Relaxed point defects in SrMg2 (P63/mmc)

Each is one defect in a periodic cell, named by the atoms that it adds and removes. Nearby atoms may have rearranged, and its site needn't be the most stable one. Unless it was free, the lattice is the bulk crystal's, which may come from another functional.

One Sr vacancy (Mg32Sr15), relaxed in r2SCAN:
47
Lattice="0 0 10.4229 12.9251 0 0 -6.4626 11.1935 0" pbc="T T T"
Mg 6.463 0 0.001
Mg 3.273 5.621 0.008
Mg 9.652 5.621 0.008
Mg 6.463 11.145 0.008
Sr 6.463 3.702 0.613
Sr -3.206 9.342 0.613
Sr 3.206 9.342 0.613
Mg 1.615 0.882 2.628
Mg 4.843 0.935 2.593
Mg 8.082 0.935 2.593
Mg 11.31 0.882 2.628
Mg 3.275 3.757 2.628
Mg 9.65 3.757 2.628
Mg 4.861 6.538 2.606
Mg 8.064 6.538 2.606
Mg -1.66 6.555 2.628
Mg 1.66 6.555 2.628
Mg 0 9.324 2.593
Mg 6.463 9.312 2.606
Sr 0 3.731 4.38
Sr 6.463 3.725 4.594
Sr -3.226 9.331 4.594
Sr 3.226 9.331 4.594
Mg 6.463 0 5.21
Mg 3.241 5.602 5.201
Mg 9.684 5.602 5.201
Mg 6.463 11.182 5.201
Sr 3.226 1.868 5.855
Sr 9.699 1.868 5.855
Sr 0 7.457 5.855
Sr 6.463 7.462 5.857
Mg 0 1.869 7.73
Mg -1.613 4.662 7.73
Mg 1.613 4.662 7.73
Mg 6.463 1.857 7.84
Mg 4.831 4.656 7.827
Mg 8.094 4.656 7.827
Mg -3.216 7.452 7.827
Mg 3.216 7.452 7.827
Mg -4.848 10.279 7.827
Mg -1.608 10.265 7.84
Mg 1.608 10.265 7.84
Mg 4.848 10.279 7.827
Sr 3.063 1.963 9.849
Sr 9.863 1.963 9.849
Sr 0 7.267 9.849
Sr 6.463 7.462 9.791
